Relaxed structures from a DFT study of atomic Mo adsorbed on Mo(110) precovered with 8.9 C per nm²

They can include metastable forms and reference structures, such as a clean host or a free molecule. Learned potentials proposed many of the starting structures, and made any amorphous part.

A slab (C10Mo65), relaxed in rev-vdW-DF2 with the first 32 atoms held:
75
Lattice="10.9074 0 0 -3.6358 10.2836 0 0 0 22.5" pbc="T T F"
Mo 0 0 6
Mo 2.727 0 6
Mo 5.454 0 6
Mo 8.181 0 6
Mo -0.909 2.571 6
Mo 1.818 2.571 6
Mo 4.545 2.571 6
Mo 7.272 2.571 6
Mo -1.818 5.142 6
Mo 0.909 5.142 6
Mo 3.636 5.142 6
Mo 6.363 5.142 6
Mo -2.727 7.713 6
Mo 0 7.713 6
Mo 2.727 7.713 6
Mo 5.454 7.713 6
Mo 0.909 1.285 8.226
Mo 3.636 1.285 8.226
Mo 6.363 1.285 8.226
Mo 9.089 1.285 8.226
Mo 0 3.856 8.226
Mo 2.727 3.856 8.226
Mo 5.454 3.856 8.226
Mo 8.181 3.856 8.226
Mo -0.909 6.427 8.226
Mo 1.818 6.427 8.226
Mo 4.545 6.427 8.226
Mo 7.272 6.427 8.226
Mo -1.818 8.998 8.226
Mo 0.909 8.998 8.226
Mo 3.636 8.998 8.226
Mo 6.363 8.998 8.226
Mo 5.48 7.72 10.344
Mo -3.542 10.261 10.276
Mo 5.378 0.035 10.351
Mo 1.791 2.555 10.395
Mo -1.778 5.151 10.407
Mo 0.014 7.717 10.436
Mo 4.508 2.571 10.499
Mo 7.227 2.588 10.539
Mo 0.902 5.137 10.545
Mo 3.621 5.131 10.538
Mo 6.367 5.174 10.517
Mo -2.686 7.654 10.539
Mo -0.92 10.274 10.48
Mo 9.963 2.596 10.567
Mo 2.749 7.72 10.57
Mo 4.483 10.277 10.569
C 9.782 0.846 11.715
C 2.991 9.354 11.857
Mo 6.433 9.145 12.474
Mo 3.505 1.178 12.609
Mo 2.259 3.625 12.638
Mo -1.846 8.961 12.646
Mo 6.115 0.975 12.672
Mo 5.3 3.774 12.652
Mo 8.197 4.254 12.706
C 6.592 5.529 12.65
Mo -0.717 6.455 12.688
Mo 4.966 6.722 12.707
Mo 0.941 8.944 12.686
Mo 0.757 1.285 12.763
C 0.767 5.001 12.768
C 3.697 5.061 12.928
Mo 2.206 6.485 12.894
C 7.065 2.65 13.065
Mo 8.791 1.422 13.318
Mo 3.764 8.953 13.735
Mo -0.47 3.717 13.831
Mo 7.595 6.863 13.775
C -1.773 5.479 14.15
C 5.744 8.023 14.197
C 2.09 8.069 14.17
C -0.393 1.754 14.505
Mo 6.549 9.961 14.744

A slab (C10Mo65), relaxed in rev-vdW-DF2 with the first 32 atoms held:
75
Lattice="10.9074 0 0 -3.6358 10.2836 0 0 0 22.5" pbc="T T F"
Mo 0 0 6
Mo 2.727 0 6
Mo 5.454 0 6
Mo 8.181 0 6
Mo -0.909 2.571 6
Mo 1.818 2.571 6
Mo 4.545 2.571 6
Mo 7.272 2.571 6
Mo -1.818 5.142 6
Mo 0.909 5.142 6
Mo 3.636 5.142 6
Mo 6.363 5.142 6
Mo -2.727 7.713 6
Mo 0 7.713 6
Mo 2.727 7.713 6
Mo 5.454 7.713 6
Mo 0.909 1.285 8.226
Mo 3.636 1.285 8.226
Mo 6.363 1.285 8.226
Mo 9.089 1.285 8.226
Mo 0 3.856 8.226
Mo 2.727 3.856 8.226
Mo 5.454 3.856 8.226
Mo 8.181 3.856 8.226
Mo -0.909 6.427 8.226
Mo 1.818 6.427 8.226
Mo 4.545 6.427 8.226
Mo 7.272 6.427 8.226
Mo -1.818 8.998 8.226
Mo 0.909 8.998 8.226
Mo 3.636 8.998 8.226
Mo 6.363 8.998 8.226
Mo 5.349 0.041 10.346
Mo -3.583 10.212 10.282
Mo -1.768 5.168 10.419
Mo 0.03 7.72 10.429
Mo 5.499 7.736 10.366
Mo 1.784 2.549 10.459
Mo 4.524 2.582 10.497
Mo 7.203 2.591 10.487
Mo 0.922 5.12 10.501
Mo 3.629 5.13 10.513
Mo 6.379 5.172 10.49
Mo -2.707 7.666 10.498
Mo -0.925 10.282 10.466
Mo 8.125 0.005 10.567
Mo 9.904 2.578 10.605
Mo 2.784 7.737 10.602
C 9.684 0.769 11.76
C 2.97 9.432 11.828
Mo 0.692 1.233 12.59
C 6.575 5.528 12.623
Mo -0.782 6.604 12.618
Mo 4.905 6.635 12.634
Mo 6.442 9.115 12.56
Mo 6.215 1.042 12.696
Mo 3.601 1.196 12.71
Mo 5.341 3.762 12.693
Mo 8.167 4.314 12.711
Mo 1.008 8.949 12.652
Mo -1.816 9.045 12.714
Mo 2.461 3.524 12.798
Mo 1.96 6.33 12.789
Mo -0.1 4.04 12.932
C 3.673 5.084 12.923
Mo 8.911 1.786 13.272
C 7.026 2.722 13.388
Mo 3.737 8.808 13.605
Mo 7.507 6.921 13.716
C 2.163 0.385 13.972
C -1.714 5.496 13.957
C 2.101 7.909 14.07
C 5.668 7.979 14.071
C -0.3 2.322 14.192
Mo 1.629 2.162 14.741

A slab (C10Mo65), relaxed in rev-vdW-DF2 with the first 32 atoms held:
75
Lattice="10.9074 0 0 -3.6358 10.2836 0 0 0 22.5" pbc="T T F"
Mo 0 0 6
Mo 2.727 0 6
Mo 5.454 0 6
Mo 8.181 0 6
Mo -0.909 2.571 6
Mo 1.818 2.571 6
Mo 4.545 2.571 6
Mo 7.272 2.571 6
Mo -1.818 5.142 6
Mo 0.909 5.142 6
Mo 3.636 5.142 6
Mo 6.363 5.142 6
Mo -2.727 7.713 6
Mo 0 7.713 6
Mo 2.727 7.713 6
Mo 5.454 7.713 6
Mo 0.909 1.285 8.226
Mo 3.636 1.285 8.226
Mo 6.363 1.285 8.226
Mo 9.089 1.285 8.226
Mo 0 3.856 8.226
Mo 2.727 3.856 8.226
Mo 5.454 3.856 8.226
Mo 8.181 3.856 8.226
Mo -0.909 6.427 8.226
Mo 1.818 6.427 8.226
Mo 4.545 6.427 8.226
Mo 7.272 6.427 8.226
Mo -1.818 8.998 8.226
Mo 0.909 8.998 8.226
Mo 3.636 8.998 8.226
Mo 6.363 8.998 8.226
Mo 5.432 7.72 10.34
Mo -3.525 10.257 10.308
Mo 8.165 0.045 10.448
Mo 1.818 2.577 10.421
Mo 4.559 2.603 10.404
Mo -1.797 5.153 10.411
Mo 8.171 7.663 10.45
Mo 1.801 10.255 10.443
Mo 2.737 0.017 10.512
Mo 3.632 5.137 10.543
Mo 0.88 5.16 10.548
Mo 6.373 5.178 10.527
Mo -0.043 7.725 10.462
Mo 2.724 7.722 10.478
Mo -0.895 2.621 10.591
Mo 7.236 2.59 10.573
C 9.799 0.849 11.717
C 2.721 8.855 12.346
Mo 6.188 9.144 12.453
Mo 3.683 1.478 12.611
Mo 6.214 0.803 12.683
Mo 2.23 3.714 12.659
Mo 5.286 3.758 12.655
Mo 8.194 4.236 12.699
C 6.582 5.526 12.697
Mo -0.754 6.421 12.745
Mo 2.171 6.655 12.725
Mo 0.588 9.01 12.716
Mo 0.86 1.183 12.833
C 0.768 5.085 12.824
Mo 4.979 6.723 12.763
Mo -2.205 8.637 12.775
C 7.066 2.586 12.915
C 3.662 5.153 12.87
C -1.084 10.252 13.206
Mo 8.804 1.401 13.322
Mo -0.466 3.723 13.842
Mo 7.545 6.741 14.029
Mo 3.933 9.098 13.97
C -1.787 5.377 14.244
C 5.72 7.975 14.321
C -0.411 1.695 14.454
Mo 6.656 9.825 14.737

A slab (C10Mo65), relaxed in rev-vdW-DF2 with the first 32 atoms held:
75
Lattice="10.9074 0 0 -3.6358 10.2836 0 0 0 22.5" pbc="T T F"
Mo 0 0 6
Mo 2.727 0 6
Mo 5.454 0 6
Mo 8.181 0 6
Mo -0.909 2.571 6
Mo 1.818 2.571 6
Mo 4.545 2.571 6
Mo 7.272 2.571 6
Mo -1.818 5.142 6
Mo 0.909 5.142 6
Mo 3.636 5.142 6
Mo 6.363 5.142 6
Mo -2.727 7.713 6
Mo 0 7.713 6
Mo 2.727 7.713 6
Mo 5.454 7.713 6
Mo 0.909 1.285 8.226
Mo 3.636 1.285 8.226
Mo 6.363 1.285 8.226
Mo 9.089 1.285 8.226
Mo 0 3.856 8.226
Mo 2.727 3.856 8.226
Mo 5.454 3.856 8.226
Mo 8.181 3.856 8.226
Mo -0.909 6.427 8.226
Mo 1.818 6.427 8.226
Mo 4.545 6.427 8.226
Mo 7.272 6.427 8.226
Mo -1.818 8.998 8.226
Mo 0.909 8.998 8.226
Mo 3.636 8.998 8.226
Mo 6.363 8.998 8.226
Mo 4.548 2.565 10.414
Mo 7.274 2.569 10.434
Mo -1.798 5.144 10.423
Mo 3.679 5.165 10.442
Mo 6.399 5.151 10.45
Mo -0.008 7.698 10.368
Mo 5.441 7.71 10.415
Mo 7.233 10.263 10.39
Mo 5.425 0.002 10.506
Mo 8.184 0.016 10.528
Mo -0.898 2.551 10.512
Mo 1.847 2.598 10.508
Mo 0.932 5.166 10.513
Mo -2.717 7.74 10.5
Mo 2.702 7.701 10.488
Mo -0.969 10.28 10.492
Mo 3.704 1.473 12.588
Mo 5.512 3.857 12.565
Mo 0.406 8.844 12.65
Mo 6.148 8.963 12.648
C -1.262 10.008 12.602
C 8.243 0.037 12.741
Mo 0.728 0.965 12.681
Mo 6.749 1.453 12.746
C 9.769 2.225 12.661
Mo 0.241 3.725 12.691
Mo 8.376 3.866 12.666
C 1.147 5.593 12.682
Mo -0.877 6.283 12.687
Mo 7.319 6.428 12.687
Mo 4.646 6.604 12.702
C 5.334 0.074 12.819
Mo 2.897 4.413 12.782
Mo 3.169 8.816 12.756
C 1.963 2.618 12.904
Mo -2.17 8.626 13.75
C 7.008 3.122 14.036
Mo 1.583 6.939 14.015
Mo 9.277 1.047 14.122
C 4.43 5.043 14.059
C -0.348 7.608 14.235
C 7.153 9.98 14.212
Mo 6.378 4.992 14.578

A slab (C10Mo64), relaxed in rev-vdW-DF2 with the first 32 atoms held:
74
Lattice="10.9074 0 0 -3.6358 10.2836 0 0 0 22.5" pbc="T T F"
Mo 0 0 6
Mo 2.727 0 6
Mo 5.454 0 6
Mo 8.181 0 6
Mo -0.909 2.571 6
Mo 1.818 2.571 6
Mo 4.545 2.571 6
Mo 7.272 2.571 6
Mo -1.818 5.142 6
Mo 0.909 5.142 6
Mo 3.636 5.142 6
Mo 6.363 5.142 6
Mo -2.727 7.713 6
Mo 0 7.713 6
Mo 2.727 7.713 6
Mo 5.454 7.713 6
Mo 0.909 1.285 8.226
Mo 3.636 1.285 8.226
Mo 6.363 1.285 8.226
Mo 9.089 1.285 8.226
Mo 0 3.856 8.226
Mo 2.727 3.856 8.226
Mo 5.454 3.856 8.226
Mo 8.181 3.856 8.226
Mo -0.909 6.427 8.226
Mo 1.818 6.427 8.226
Mo 4.545 6.427 8.226
Mo 7.272 6.427 8.226
Mo -1.818 8.998 8.226
Mo 0.909 8.998 8.226
Mo 3.636 8.998 8.226
Mo 6.363 8.998 8.226
Mo 7.258 2.589 10.431
Mo -1.79 5.129 10.407
Mo 3.693 5.171 10.423
Mo -0.014 7.689 10.354
Mo 5.431 7.724 10.398
Mo 7.226 10.255 10.388
Mo 2.662 0.002 10.481
Mo -0.89 2.551 10.487
Mo 1.861 2.593 10.495
Mo 4.579 2.612 10.517
Mo 0.929 5.152 10.499
Mo 6.399 5.152 10.509
Mo 2.697 7.693 10.484
Mo 1.776 10.28 10.485
Mo 4.537 10.281 10.489
Mo 8.174 7.72 10.567
Mo 3.681 1.437 12.611
Mo 6.706 1.388 12.647
C 9.791 2.192 12.564
Mo 8.402 3.845 12.65
Mo 7.317 6.405 12.595
Mo 0.372 8.814 12.639
C -1.264 10.014 12.619
C 8.217 0.026 12.705
Mo 0.71 0.957 12.677
Mo 0.237 3.718 12.692
Mo 2.877 4.37 12.697
C 1.158 5.586 12.654
Mo -0.868 6.277 12.666
Mo 4.65 6.601 12.688
Mo 3.139 8.796 12.739
Mo 6.117 8.978 12.657
C 5.293 0.025 12.82
C 1.951 2.6 12.919
Mo 5.71 3.915 13.011
Mo -2.179 8.648 13.759
C 4.327 5.053 13.905
Mo 9.15 1.165 14.046
C 7.266 2.815 13.979
Mo 1.554 6.921 14.015
C -0.389 7.596 14.231
C 7.109 10.013 14.178
